Relaxed point defects in Zn2Ga2S5 (P21)

Each is one defect in a periodic cell, named by the atoms that it adds and removes. Nearby atoms may have rearranged, and its site needn't be the most stable one. Unless it was free, the lattice is the bulk crystal's, which may come from another functional.

One S vacancy (Ga16S39Zn16, charge +2), relaxed in r2SCAN:
71
Lattice="-3.2581 6.1569 -9.3472 -3.2581 -6.1569 -9.3472 -13.0179 0 -0.0024" pbc="T T T"
Ga -16.767 -0.052 -17.744
Ga -10.297 -0.004 -17.705
S -15.752 -0.913 -15.908
S -9.244 -0.85 -15.886
Zn -13.588 0.001 -15.804
Zn -7.042 -0.041 -15.826
S -10.334 2.211 -14.155
Ga -12.494 3.007 -14.065
Ga -16.85 -0.167 -14.042
Ga -10.373 -0.099 -14.002
S -16.742 2.152 -14.015
S -12.503 -0.859 -13.941
S -5.996 -0.831 -13.919
Zn -15.693 -3.074 -12.261
S -13.542 -3.978 -12.165
S -7.055 -3.989 -12.174
Zn -9.217 -3.056 -12.235
S -15.664 -0.771 -12.23
S -9.144 -0.742 -12.231
S -13.551 2.192 -12.16
Zn -15.675 3.156 -12.204
Zn -9.79 3.209 -12.224
Zn -3.823 -0.16 -10.376
Zn -10.335 -0.143 -10.381
S -10.334 -3.867 -10.292
S -3.86 -3.872 -10.337
Ga -12.527 -3.132 -10.323
Ga -6.046 -3.117 -10.343
S -12.548 -0.843 -10.304
S -6.047 -0.817 -10.313
Ga -12.558 3.017 -10.29
S -12.535 5.308 -10.295
S -10.361 2.244 -10.248
S -3.747 2.245 -10.236
S -6.006 5.261 -10.237
Ga -5.654 3.175 -9.619
S -13.534 -3.917 -8.426
S -7 -3.888 -8.422
Zn -15.742 -3.177 -8.437
S -15.706 -0.808 -8.417
S -9.201 -0.809 -8.411
Ga -6.998 -0.157 -8.361
Ga -13.502 -0.078 -8.392
S -13.434 2.217 -8.36
S -7.099 2.158 -8.357
S -15.694 5.334 -8.427
S -9.207 5.382 -8.423
Zn -9.226 -3.172 -8.318
Zn -9.275 3.053 -8.302
Zn -15.593 2.97 -8.246
S -10.41 -3.857 -6.49
S -3.85 -3.867 -6.517
S -12.499 -0.892 -6.521
S -5.967 -0.927 -6.504
Zn -10.316 0.004 -6.469
Zn -3.827 0.011 -6.485
S -10.378 2.304 -6.459
S -3.855 2.308 -6.474
Ga -2.295 -2.986 -5.265
S -13.572 2.262 -4.773
Ga -7.09 -0.06 -4.681
Ga -13.56 -0.013 -4.679
S -7.042 2.228 -4.749
Ga -9.187 3.001 -4.673
Ga -2.699 3.021 -4.662
S -9.226 -0.855 -4.605
S -2.682 -0.895 -4.627
S -5.904 -0.81 -2.874
S -12.407 -0.729 -2.878
Zn -7.079 -0.061 -1.034
Zn -0.529 -0.059 -1.025

One S vacancy (Ga16S39Zn16, charge -2), loosely relaxed in r2SCAN:
71
Lattice="-3.2581 6.1569 -9.3472 -3.2581 -6.1569 -9.3472 -13.0179 0 -0.0024" pbc="T T T"
Ga -16.757 -0.065 -17.754
Ga -10.243 -0.034 -17.718
S -15.764 -0.818 -15.856
Zn -7.063 -0.014 -15.911
S -9.254 -0.867 -15.845
Zn -13.557 -0.007 -15.79
S -6.014 -0.847 -13.998
Ga -16.921 0.015 -14.023
Ga -10.31 -0.024 -13.981
S -17.107 2.263 -14.022
Ga -6.425 2.937 -13.992
Ga -12.356 2.972 -13.954
S -12.446 -0.861 -13.928
S -10.215 2.233 -13.887
Zn -8.241 3.085 -12.362
Zn -15.73 -3.034 -12.282
S -15.726 -0.737 -12.256
S -13.542 -3.924 -12.156
S -7.006 -3.933 -12.172
Zn -9.183 -3.074 -12.192
S -9.157 -0.776 -12.179
S -13.608 2.248 -12.155
Zn -15.875 3.079 -12.221
S -3.819 -3.853 -10.362
Zn -3.829 0 -10.393
Ga -6.54 2.915 -10.434
S -10.311 -3.916 -10.264
Ga -12.483 -3.136 -10.31
Ga -6.009 -3.109 -10.304
S -12.501 -0.844 -10.288
Zn -10.309 -0.017 -10.344
S -10.303 2.303 -10.274
S -4.029 2.308 -10.309
Ga -12.486 2.983 -10.313
S -12.487 5.295 -10.279
S -6.031 -0.814 -10.234
S -6.011 5.327 -10.205
S -15.687 -0.787 -8.469
S -15.673 5.336 -8.49
S -13.465 -3.92 -8.421
S -7.008 -3.893 -8.405
Zn -15.658 -3.157 -8.432
S -9.198 -0.807 -8.388
Ga -13.505 -0.05 -8.398
S -13.565 2.235 -8.44
Zn -15.808 2.958 -8.444
S -9.181 5.338 -8.373
Zn -9.204 -3.166 -8.305
Ga -7.013 -0.03 -8.306
Zn -9.233 2.919 -8.283
S -7.024 2.218 -8.185
S -3.879 -3.913 -6.742
S -12.48 -0.872 -6.545
S -5.945 -0.918 -6.507
Zn -3.781 0.015 -6.488
S -3.852 2.317 -6.504
S -10.295 -3.861 -6.417
Zn -10.297 -0.02 -6.43
S -10.388 2.287 -6.403
S -13.543 2.247 -4.796
S -2.708 -0.822 -4.668
Ga -13.624 -0.065 -4.699
S -7.022 2.185 -4.68
Ga -9.145 2.999 -4.665
Ga -2.668 3.014 -4.714
S -9.163 -0.876 -4.582
Ga -7.007 -0.132 -4.623
S -12.44 -0.763 -2.906
S -5.823 -0.831 -2.849
Zn -0.6 -0.081 -1.062
Zn -7.004 -0.171 -1.018

One S vacancy (Ga16S39Zn16, charge +1, atomic moments summing to 0.7 μB), loosely relaxed in r2SCAN:
71
Lattice="-3.2581 6.1569 -9.3472 -3.2581 -6.1569 -9.3472 -13.0179 0 -0.0024" pbc="T T T"
Ga -16.771 -0.061 -17.751
Ga -10.288 0.039 -17.786
S -15.749 -0.905 -15.905
S -9.261 -0.841 -15.92
Zn -7.03 -0.07 -15.85
Zn -13.583 0.001 -15.819
S -10.341 2.22 -14.152
Ga -16.852 -0.165 -14.038
Ga -10.371 -0.094 -14.012
S -16.742 2.151 -14.001
Ga -12.507 3.012 -14.049
S -12.503 -0.857 -13.945
S -5.997 -0.846 -13.929
S -13.54 -3.976 -12.165
S -7.054 -4 -12.162
Zn -15.706 -3.083 -12.242
Zn -9.208 -3.055 -12.241
S -15.675 -0.786 -12.232
S -9.149 -0.743 -12.234
S -13.579 2.206 -12.167
Zn -9.778 3.202 -12.21
Zn -15.743 3.131 -12.11
Zn -10.335 -0.105 -10.387
Zn -3.823 -0.073 -10.382
S -10.335 -3.88 -10.302
S -3.848 -3.9 -10.324
Ga -12.524 -3.137 -10.32
Ga -6.023 -3.126 -10.327
S -6.019 -0.862 -10.306
S -12.541 -0.85 -10.302
Ga -12.581 3.011 -10.299
S -12.536 5.309 -10.302
S -10.407 2.269 -10.246
S -3.751 2.253 -10.205
S -6.032 5.234 -10.222
S -7.275 2.081 -9.051
Ga -5.413 3.409 -8.838
S -13.524 -3.924 -8.422
S -7.011 -3.857 -8.405
Zn -15.734 -3.179 -8.438
S -15.696 -0.816 -8.425
S -9.229 -0.824 -8.425
Ga -13.496 -0.087 -8.386
Ga -7.041 -0.07 -8.42
S -15.682 5.319 -8.44
S -9.202 5.378 -8.42
Zn -9.24 -3.172 -8.322
S -13.382 2.204 -8.335
Zn -15.547 2.921 -8.317
Zn -9.207 3.028 -8.265
S -5.993 -0.839 -6.559
S -10.41 -3.857 -6.485
S -3.844 -3.887 -6.523
S -12.495 -0.898 -6.511
Zn -10.315 0 -6.48
Zn -3.812 -0.004 -6.498
S -10.363 2.301 -6.453
S -3.801 2.294 -6.481
Ga -2.308 -3.014 -5.238
S -13.563 2.238 -4.759
S -7.033 2.241 -4.772
Ga -7.094 -0.05 -4.696
Ga -13.569 -0.042 -4.662
Ga -9.183 3.004 -4.669
S -2.698 -0.916 -4.627
S -9.228 -0.847 -4.609
Ga -2.686 3.006 -4.639
S -5.906 -0.808 -2.895
S -12.427 -0.743 -2.863
Zn -7.074 -0.085 -1.033
Zn -0.62 -0.094 -1.031

One S vacancy (Ga16S39Zn16, charge -1, atomic moments summing to 0.7 μB), relaxed in r2SCAN:
71
Lattice="-3.2581 6.1569 -9.3472 -3.2581 -6.1569 -9.3472 -13.0179 0 -0.0024" pbc="T T T"
Ga -16.763 -0.061 -17.745
Ga -10.261 -0.056 -17.741
S -9.257 -0.896 -15.879
Zn -7.082 -0.016 -15.868
S -15.769 -0.817 -15.849
Zn -13.561 -0.003 -15.789
S -6.016 -0.856 -13.973
Ga -10.304 -0.056 -14.01
Ga -16.919 -0.016 -14.004
S -10.191 2.225 -13.965
S -17.083 2.253 -13.987
Ga -12.342 2.995 -13.972
S -12.448 -0.849 -13.93
Ga -6.323 2.971 -13.874
Zn -15.727 -3.058 -12.253
Zn -8.542 3.052 -12.318
S -13.539 -3.936 -12.163
S -7.023 -3.943 -12.168
Zn -9.195 -3.072 -12.208
S -15.717 -0.754 -12.239
S -9.148 -0.769 -12.201
S -13.559 2.225 -12.17
Zn -15.794 3.074 -12.219
Ga -6.377 2.956 -10.537
Zn -10.313 -0.033 -10.368
Zn -3.829 -0.021 -10.383
S -10.319 -3.898 -10.267
S -3.812 -3.863 -10.3
Ga -12.504 -3.135 -10.308
Ga -6.006 -3.128 -10.308
S -12.508 -0.841 -10.279
S -6.026 -0.832 -10.262
S -10.248 2.312 -10.327
S -3.98 2.311 -10.319
Ga -12.463 2.996 -10.331
S -12.49 5.3 -10.279
S -6.031 5.324 -10.263
S -13.535 2.24 -8.454
S -15.692 5.354 -8.456
S -13.487 -3.92 -8.41
S -7.003 -3.912 -8.41
S -15.697 -0.789 -8.442
S -9.208 -0.799 -8.403
Ga -13.509 -0.049 -8.387
Ga -7.02 -0.037 -8.358
S -6.999 2.229 -8.364
Zn -15.777 2.981 -8.411
S -9.194 5.34 -8.386
Zn -15.692 -3.161 -8.327
Zn -9.199 -3.164 -8.308
Zn -9.203 2.938 -8.306
S -3.898 -3.891 -6.572
S -12.498 -0.877 -6.529
S -5.974 -0.888 -6.528
Zn -3.803 0.004 -6.482
S -3.839 2.306 -6.5
S -10.285 -3.857 -6.417
Zn -10.311 -0.017 -6.435
S -10.361 2.292 -6.438
S -13.555 2.225 -4.764
Ga -13.634 -0.085 -4.674
S -7.023 2.21 -4.722
Ga -9.155 3.009 -4.672
Ga -2.674 3.006 -4.696
S -9.176 -0.863 -4.581
S -2.749 -0.833 -4.619
Ga -7.033 -0.096 -4.644
S -12.434 -0.769 -2.892
S -5.841 -0.798 -2.866
Zn -7.016 -0.136 -1.024
Zn -0.592 -0.09 -1.049

One Zn vacancy (Ga16S40Zn15, charge -2), relaxed in r2SCAN:
71
Lattice="-3.2581 6.1569 -9.3472 -3.2581 -6.1569 -9.3472 -13.0179 0 -0.0024" pbc="T T T"
Ga -16.78 0.038 -17.739
Ga -10.253 -0.046 -17.728
S -15.76 -0.869 -15.889
S -9.236 -0.878 -15.881
Zn -13.598 0.002 -15.829
Zn -7.048 0.106 -15.798
S -16.817 2.216 -14.071
S -10.309 2.232 -14.097
Ga -5.97 2.976 -14.103
S -5.971 -0.869 -13.963
S -12.484 -0.842 -13.966
Ga -16.856 -0.073 -14.012
Ga -10.343 -0.066 -14.042
Ga -12.444 3.009 -14.024
S -13.551 -3.935 -12.169
S -7.041 -3.942 -12.179
Zn -15.786 -3.11 -12.158
Zn -9.203 -3.073 -12.225
S -15.703 -0.79 -12.219
S -9.183 -0.767 -12.237
S -13.554 2.216 -12.165
Zn -15.758 3.08 -12.212
Zn -9.187 3.07 -12.238
S -7.023 2.215 -12.148
Zn -10.346 -0.093 -10.385
S -10.33 -3.879 -10.299
Ga -5.938 -3.167 -10.33
S -12.521 -0.863 -10.274
S -6.018 -0.85 -10.294
Zn -3.775 -0.117 -10.301
S -10.328 2.281 -10.283
S -3.826 2.277 -10.258
Ga -12.523 3.029 -10.308
Ga -6.005 3.028 -10.308
S -12.526 5.31 -10.274
S -6.017 5.315 -10.27
S -3.807 -3.85 -10.221
Ga -12.564 -3.177 -10.244
S -13.57 -3.906 -8.424
S -7.009 -3.92 -8.435
S -15.693 -0.862 -8.425
S -9.192 -0.797 -8.43
Ga -13.593 -0.077 -8.404
Ga -6.989 -0.071 -8.401
S -13.499 2.235 -8.426
S -6.996 2.23 -8.408
S -15.7 5.363 -8.413
S -9.193 5.362 -8.43
Zn -9.205 -3.176 -8.343
Zn -15.699 3.022 -8.319
Zn -9.192 2.994 -8.322
S -10.35 -3.848 -6.478
S -3.855 -3.826 -6.484
S -12.5 -0.853 -6.539
S -5.97 -0.861 -6.538
Zn -10.335 0.004 -6.485
Zn -3.724 -0.039 -6.538
S -10.347 2.31 -6.476
S -3.829 2.281 -6.479
Ga -13.612 -0.08 -4.67
Ga -7.081 -0.065 -4.695
S -13.547 2.217 -4.75
S -7.054 2.235 -4.743
Ga -9.197 3.013 -4.661
Ga -2.664 2.999 -4.692
S -2.72 -0.862 -4.597
S -9.222 -0.846 -4.622
S -12.451 -0.778 -2.864
S -5.927 -0.778 -2.89
Zn -7.08 -0.082 -1.041
Zn -0.555 0.008 -1.005

One Zn vacancy (Ga16S40Zn15, charge -1, atomic moments summing to 0.6 μB), relaxed in r2SCAN:
71
Lattice="-3.2581 6.1569 -9.3472 -3.2581 -6.1569 -9.3472 -13.0179 0 -0.0024" pbc="T T T"
Ga -16.771 0.007 -17.733
Ga -10.267 -0.046 -17.746
S -15.759 -0.881 -15.882
S -9.221 -0.837 -15.883
Zn -13.593 -0.002 -15.821
Zn -7.024 0.005 -15.845
S -16.812 2.216 -14.09
S -10.274 2.231 -14.099
S -5.98 -0.855 -13.957
S -12.485 -0.848 -13.959
Ga -16.855 -0.087 -14.008
Ga -10.35 -0.07 -14.022
Ga -12.428 3.019 -14.034
Ga -5.921 3.024 -14.029
S -7.055 -3.947 -12.175
Zn -15.801 -3.107 -12.156
Zn -9.22 -3.078 -12.215
S -15.705 -0.789 -12.216
S -9.185 -0.772 -12.226
S -13.532 2.207 -12.179
S -7.036 2.208 -12.178
Zn -15.73 3.08 -12.221
Zn -9.21 3.086 -12.211
S -13.574 -3.942 -12.148
Zn -10.351 -0.098 -10.375
S -10.368 -3.874 -10.279
Ga -5.949 -3.16 -10.339
S -12.533 -0.861 -10.264
S -6.021 -0.847 -10.296
Zn -3.782 -0.118 -10.3
S -10.336 2.279 -10.276
S -3.826 2.276 -10.282
Ga -12.528 3.033 -10.312
Ga -6.001 3.028 -10.317
S -12.535 5.318 -10.279
S -6.023 5.314 -10.285
S -3.82 -3.858 -10.218
Ga -12.605 -3.164 -10.232
S -15.693 5.355 -8.45
S -7.007 -3.92 -8.438
S -15.694 -0.851 -8.42
S -9.194 -0.8 -8.423
Ga -13.592 -0.061 -8.395
Ga -6.992 -0.077 -8.401
S -13.506 2.247 -8.426
S -7 2.227 -8.429
S -9.199 5.359 -8.422
S -13.555 -3.914 -8.341
Zn -9.209 -3.173 -8.342
Zn -15.709 3.003 -8.326
Zn -9.198 2.99 -8.314
S -3.678 -3.859 -6.578
S -10.345 -3.85 -6.472
S -12.501 -0.853 -6.539
S -5.961 -0.866 -6.535
Zn -10.334 0.006 -6.481
Zn -3.735 -0.01 -6.549
S -10.352 2.311 -6.465
S -3.85 2.302 -6.48
Ga -13.605 -0.068 -4.679
Ga -7.078 -0.062 -4.689
S -13.565 2.228 -4.747
S -7.057 2.236 -4.742
Ga -2.684 3 -4.686
S -9.217 -0.846 -4.621
S -2.73 -0.842 -4.601
Ga -9.203 3.003 -4.645
S -12.443 -0.78 -2.882
S -5.926 -0.77 -2.88
Zn -7.084 -0.077 -1.033
Zn -0.57 0.006 -1.049

One Ga vacancy (Ga15S40Zn16, charge -3), relaxed in r2SCAN:
71
Lattice="-3.2581 6.1569 -9.3472 -3.2581 -6.1569 -9.3472 -13.0179 0 -0.0024" pbc="T T T"
Ga -16.791 -0.032 -17.77
Ga -10.285 -0.058 -17.729
S -15.766 -0.855 -15.889
S -9.25 -0.854 -15.876
Zn -13.588 0.001 -15.823
Zn -7.039 -0.001 -15.829
S -16.818 2.214 -14.082
S -10.317 2.227 -14.09
S -12.492 -0.854 -13.962
S -5.98 -0.876 -13.959
Ga -16.863 -0.076 -14.01
Ga -10.36 -0.069 -14.003
Ga -12.464 3.027 -14.006
Ga -5.92 3.048 -14.035
S -13.54 -3.962 -12.161
S -7.03 -3.948 -12.172
Zn -15.717 -3.081 -12.217
Zn -9.207 -3.067 -12.213
S -15.715 -0.778 -12.214
S -9.162 -0.763 -12.232
S -13.542 2.224 -12.163
S -7.034 2.227 -12.17
Zn -15.721 3.078 -12.212
Zn -9.231 3.078 -12.21
Zn -10.461 -0.147 -10.405
S -10.319 -3.892 -10.286
S -3.844 -3.873 -10.256
Ga -6.013 -3.122 -10.319
Ga -12.504 -2.996 -10.33
S -6.059 -0.837 -10.3
Zn -3.79 -0.146 -10.267
S -10.351 2.272 -10.308
S -3.83 2.266 -10.265
Ga -5.991 3.001 -10.304
S -12.53 5.344 -10.31
S -6.04 5.305 -10.266
S -12.557 -0.838 -10.172
Ga -12.588 3.027 -10.215
S -13.528 -3.929 -8.468
S -7.012 -3.922 -8.424
S -15.662 -0.784 -8.437
S -9.209 -0.778 -8.414
Ga -7.029 -0.088 -8.376
S -13.473 2.205 -8.425
S -7.014 2.219 -8.423
Zn -9.235 2.949 -8.36
S -15.718 5.346 -8.416
S -9.206 5.342 -8.423
Zn -9.218 -3.124 -8.343
Zn -15.709 -3.036 -8.308
Zn -15.567 2.931 -8.313
Zn -3.714 -0.047 -6.576
S -10.326 -3.859 -6.484
S -3.825 -3.866 -6.463
S -12.506 -0.926 -6.524
S -5.972 -0.858 -6.524
Zn -10.472 -0.036 -6.454
S -10.336 2.302 -6.472
S -3.83 2.29 -6.484
Ga -13.503 -0.149 -4.757
Ga -7.083 -0.071 -4.683
S -13.541 2.202 -4.711
S -7.047 2.233 -4.73
Ga -9.202 2.996 -4.666
Ga -2.643 2.973 -4.709
S -9.207 -0.842 -4.618
S -2.7 -0.837 -4.599
S -5.91 -0.771 -2.881
S -12.465 -0.785 -2.818
Zn -7.085 -0.083 -1.038
Zn -0.577 -0.072 -0.995

One Ga vacancy (Ga15S40Zn16, charge -2, atomic moments summing to 0.7 μB), relaxed in r2SCAN:
71
Lattice="-3.2581 6.1569 -9.3472 -3.2581 -6.1569 -9.3472 -13.0179 0 -0.0024" pbc="T T T"
Ga -16.793 -0.044 -17.763
Ga -10.276 -0.056 -17.731
S -15.765 -0.868 -15.89
S -9.25 -0.86 -15.872
Zn -13.594 0.003 -15.822
Zn -7.042 -0.004 -15.839
S -16.814 2.222 -14.084
S -10.314 2.236 -14.093
S -5.977 -0.876 -13.97
Ga -16.862 -0.074 -14.016
Ga -10.362 -0.059 -14.012
Ga -12.458 3.021 -14
Ga -5.93 3.027 -14.035
S -12.499 -0.844 -13.945
S -7.027 -3.948 -12.177
Zn -15.725 -3.082 -12.221
Zn -9.205 -3.073 -12.214
S -15.715 -0.78 -12.216
S -9.201 -0.767 -12.215
S -13.531 2.227 -12.15
S -7.039 2.222 -12.169
Zn -15.717 3.066 -12.207
Zn -9.226 3.08 -12.211
S -13.528 -3.917 -12.13
Zn -10.445 -0.121 -10.382
S -10.318 -3.885 -10.272
S -3.841 -3.889 -10.275
Ga -6.011 -3.121 -10.322
Ga -12.5 -3.029 -10.269
S -6.05 -0.834 -10.306
Zn -3.787 -0.136 -10.271
S -10.348 2.284 -10.294
S -3.827 2.272 -10.268
Ga -5.993 3.007 -10.309
S -12.535 5.339 -10.307
S -6.04 5.307 -10.278
Ga -12.577 3.033 -10.2
S -12.548 -0.834 -9.997
S -13.503 2.13 -8.453
S -13.545 -3.937 -8.434
S -6.999 -3.921 -8.421
S -15.669 -0.787 -8.428
S -9.195 -0.783 -8.423
Ga -7.011 -0.075 -8.386
S -7.005 2.227 -8.42
S -15.718 5.346 -8.442
S -9.204 5.35 -8.42
Zn -9.199 -3.137 -8.33
Zn -15.736 -3.043 -8.313
Zn -15.575 2.944 -8.311
Zn -9.22 2.959 -8.347
S -12.45 -0.97 -6.573
Zn -3.744 -0.04 -6.582
S -3.837 -3.869 -6.466
S -10.338 -3.849 -6.476
S -5.984 -0.86 -6.524
Zn -10.389 -0.023 -6.466
S -10.347 2.301 -6.466
S -3.838 2.294 -6.494
Ga -13.552 -0.116 -4.796
Ga -7.094 -0.062 -4.686
S -13.535 2.207 -4.744
S -7.049 2.239 -4.733
Ga -9.196 3.007 -4.662
Ga -2.655 2.974 -4.717
S -9.227 -0.839 -4.601
S -2.706 -0.846 -4.624
S -12.456 -0.786 -2.904
S -5.926 -0.77 -2.885
Zn -7.086 -0.083 -1.035
Zn -0.572 -0.09 -1.046

One interstitial S atom (Ga16S41Zn16, charge -2), relaxed in r2SCAN:
73
Lattice="-3.2581 6.1569 -9.3472 -3.2581 -6.1569 -9.3472 -13.0179 0 -0.0024" pbc="T T T"
Ga -10.306 -0.111 -17.805
Ga -16.535 0.093 -17.769
S -9.244 -0.848 -15.953
Zn -13.553 0.005 -15.859
S -15.726 -0.897 -15.837
Zn -7.045 -0.01 -15.846
Ga -10.336 0.049 -14.136
S -16.829 2.227 -14.078
S -10.325 2.343 -14.1
S -12.437 -0.819 -13.95
S -5.929 -0.847 -13.96
Ga -16.816 -0.071 -14.022
Ga -5.95 3.002 -14.008
Ga -12.466 3.045 -13.944
Zn -8.991 -2.822 -12.583
S -8.968 -0.501 -12.498
S -6.996 -3.955 -12.279
Zn -15.648 -3.11 -12.159
S -15.717 -0.8 -12.182
S -13.593 2.036 -12.199
Zn -15.707 3.048 -12.209
Zn -9.256 3.044 -12.163
S -13.463 -3.936 -12.087
S -7.033 2.23 -12.127
S -10.024 -2.848 -10.576
Zn -10.238 -0.464 -10.467
Ga -6.097 -3.163 -10.36
Zn -3.874 -0.1 -10.356
S -12.764 4.955 -10.358
S -3.923 -3.885 -10.295
S -10.34 2.103 -10.269
S -3.818 2.268 -10.254
Ga -12.568 2.745 -10.287
Ga -5.995 3.023 -10.292
S -5.997 5.306 -10.327
S -12.609 -0.878 -10.182
S -6.082 -0.865 -10.244
Ga -12.412 -3.227 -10.134
S -11.303 -4.957 -9.073
S -7.056 -3.973 -8.468
S -13.938 -3.83 -8.393
Zn -9.255 -3.155 -8.39
S -15.817 -0.782 -8.372
S -6.941 2.221 -8.386
S -9.149 5.162 -8.396
S -15.637 5.378 -8.384
Zn -3.023 -3.131 -8.254
S -9.162 -0.71 -8.255
Ga -13.576 -0.144 -8.314
Ga -6.997 -0.064 -8.305
S -13.545 2.132 -8.336
Zn -9.199 2.835 -8.306
Zn -15.688 3.049 -8.317
S -12.501 -0.928 -6.462
S -5.963 -0.866 -6.45
S -3.801 2.34 -6.451
S -10.275 -3.824 -6.416
Zn -10.338 0.02 -6.367
Zn -3.815 0.047 -6.42
S -10.361 2.313 -6.401
S -4.012 -3.869 -6.34
S -7.039 2.235 -4.82
S -13.464 2.199 -4.717
Ga -2.553 3.031 -4.706
S -2.722 -0.853 -4.579
Ga -13.592 -0.097 -4.628
Ga -7.105 -0.053 -4.609
Ga -9.16 3.041 -4.62
S -9.247 -0.811 -4.49
S -12.436 -0.801 -2.833
S -5.937 -0.773 -2.81
Zn -7.294 -0.443 -1.051
Zn -0.522 -0.106 -0.936

One interstitial S atom (Ga16S41Zn16, charge -1, atomic moments summing to 0.7 μB), loosely relaxed in r2SCAN:
73
Lattice="-3.2581 6.1569 -9.3472 -3.2581 -6.1569 -9.3472 -13.0179 0 -0.0024" pbc="T T T"
Ga -10.294 -0.117 -17.775
Ga -16.611 0.074 -17.778
S -9.239 -0.866 -15.914
S -15.708 -0.849 -15.883
Zn -13.522 0.009 -15.837
Zn -7.045 -0.006 -15.837
Ga -10.341 -0.004 -14.086
S -16.826 2.233 -14.086
S -10.318 2.286 -14.085
S -5.934 -0.854 -13.963
Ga -16.824 -0.062 -14.038
Ga -5.95 3.001 -14.006
S -12.454 -0.833 -13.928
Ga -12.457 3.017 -13.931
Zn -8.992 -2.936 -12.575
S -9.031 -0.606 -12.384
S -6.97 -3.983 -12.269
Zn -15.686 -3.096 -12.188
S -15.712 -0.792 -12.209
S -13.587 2.073 -12.16
Zn -9.239 3.023 -12.173
Zn -15.715 3.061 -12.215
S -13.503 -3.95 -12.109
S -7.032 2.201 -12.131
S -10.03 -2.877 -10.556
Ga -6.081 -3.166 -10.351
Zn -10.29 -0.34 -10.388
Zn -3.87 -0.099 -10.375
S -3.901 -3.886 -10.292
S -6.079 -0.87 -10.259
S -10.348 2.136 -10.251
S -3.819 2.268 -10.264
Ga -12.576 2.799 -10.256
Ga -6 3.013 -10.294
S -12.699 5.039 -10.331
S -6.008 5.297 -10.31
Ga -12.545 -3.175 -10.18
S -12.617 -0.848 -10.201
S -11.168 -4.808 -9.263
S -7.048 -3.976 -8.458
S -13.878 -3.84 -8.374
S -15.806 -0.786 -8.386
S -6.947 2.22 -8.383
S -9.16 5.186 -8.392
S -15.652 5.379 -8.396
Zn -9.209 -3.116 -8.312
Zn -2.991 -3.138 -8.258
S -9.174 -0.704 -8.257
Ga -13.581 -0.125 -8.308
Ga -6.99 -0.063 -8.323
S -13.547 2.155 -8.319
Zn -9.189 2.851 -8.283
Zn -15.706 3.039 -8.32
S -12.506 -0.928 -6.47
S -5.966 -0.888 -6.477
S -3.822 2.332 -6.458
S -3.996 -3.867 -6.353
S -10.29 -3.831 -6.402
Zn -3.817 0.036 -6.429
S -10.375 2.312 -6.402
Zn -10.351 0.021 -6.35
S -7.055 2.203 -4.821
S -13.474 2.203 -4.739
Ga -2.567 3.022 -4.72
S -2.726 -0.856 -4.581
Ga -13.601 -0.094 -4.634
Ga -7.102 -0.09 -4.632
Ga -9.171 3.03 -4.627
S -9.242 -0.84 -4.494
S -5.9 -0.802 -2.85
S -12.433 -0.792 -2.843
Zn -7.202 -0.45 -1.066
Zn -0.538 -0.109 -0.961

One interstitial S atom (Ga16S41Zn16, charge -3, atomic moments summing to 0.6 μB), loosely relaxed in r2SCAN:
73
Lattice="-3.2581 6.1569 -9.3472 -3.2581 -6.1569 -9.3472 -13.0179 0 -0.0024" pbc="T T T"
Ga -10.301 -0.129 -17.81
Ga -16.538 0.178 -17.813
S -9.228 -0.851 -15.963
S -15.735 -0.877 -15.85
Zn -13.579 0.002 -15.888
Zn -7.04 -0.007 -15.845
Ga -10.337 0.035 -14.151
S -16.824 2.239 -14.068
S -10.339 2.333 -14.087
Ga -12.428 -3.115 -13.95
S -12.442 -0.822 -13.971
S -5.914 -0.834 -13.96
Ga -16.793 -0.065 -14.035
Ga -5.945 3.007 -14.019
Ga -12.487 3.035 -13.94
Zn -8.992 -2.817 -12.586
S -8.933 -0.499 -12.54
S -6.993 -3.954 -12.28
Zn -15.653 -3.101 -12.154
S -15.739 -0.796 -12.166
S -13.635 1.988 -12.25
Zn -9.253 3.031 -12.159
Zn -15.691 3.073 -12.208
S -13.474 -3.924 -12.074
S -7.026 2.232 -12.136
S -10.038 -2.77 -10.588
Zn -10.223 -0.405 -10.486
Ga -6.098 -3.163 -10.357
S -3.918 -3.888 -10.283
Zn -3.898 -0.075 -10.349
S -10.271 2.064 -10.253
S -3.808 2.29 -10.259
Ga -12.557 2.649 -10.315
Ga -5.987 3.025 -10.299
S -12.762 4.844 -10.347
S -6.009 5.306 -10.349
S -6.102 -0.866 -10.241
S -12.606 -0.822 -10.213
Ga -12.402 -3.184 -10.121
S -11.251 -4.976 -9.124
S -7.074 -3.987 -8.481
Zn -9.293 -3.217 -8.431
S -15.894 -0.753 -8.352
S -6.913 2.214 -8.382
S -9.134 5.137 -8.394
S -15.663 5.386 -8.382
S -13.872 -3.643 -8.314
Zn -3.002 -3.108 -8.259
Ga -13.611 -0.222 -8.319
Ga -7.011 -0.075 -8.291
S -13.554 2.073 -8.346
Zn -9.172 2.812 -8.279
Zn -15.657 3.057 -8.318
S -9.162 -0.731 -8.231
S -10.277 -3.83 -6.423
S -12.479 -0.916 -6.44
S -5.975 -0.871 -6.432
Zn -10.326 0.022 -6.353
Zn -3.849 0.074 -6.391
S -10.36 2.312 -6.39
S -3.798 2.361 -6.444
S -4.007 -3.864 -6.347
S -7.052 2.218 -4.802
S -13.463 2.209 -4.715
Ga -2.548 3.045 -4.704
S -2.711 -0.848 -4.583
Ga -13.576 -0.087 -4.627
Ga -7.117 -0.072 -4.586
S -9.258 -0.821 -4.467
S -12.427 -0.78 -2.823
S -5.937 -0.789 -2.795
Zn -7.335 -0.544 -1.037
Zn -0.531 -0.116 -0.929
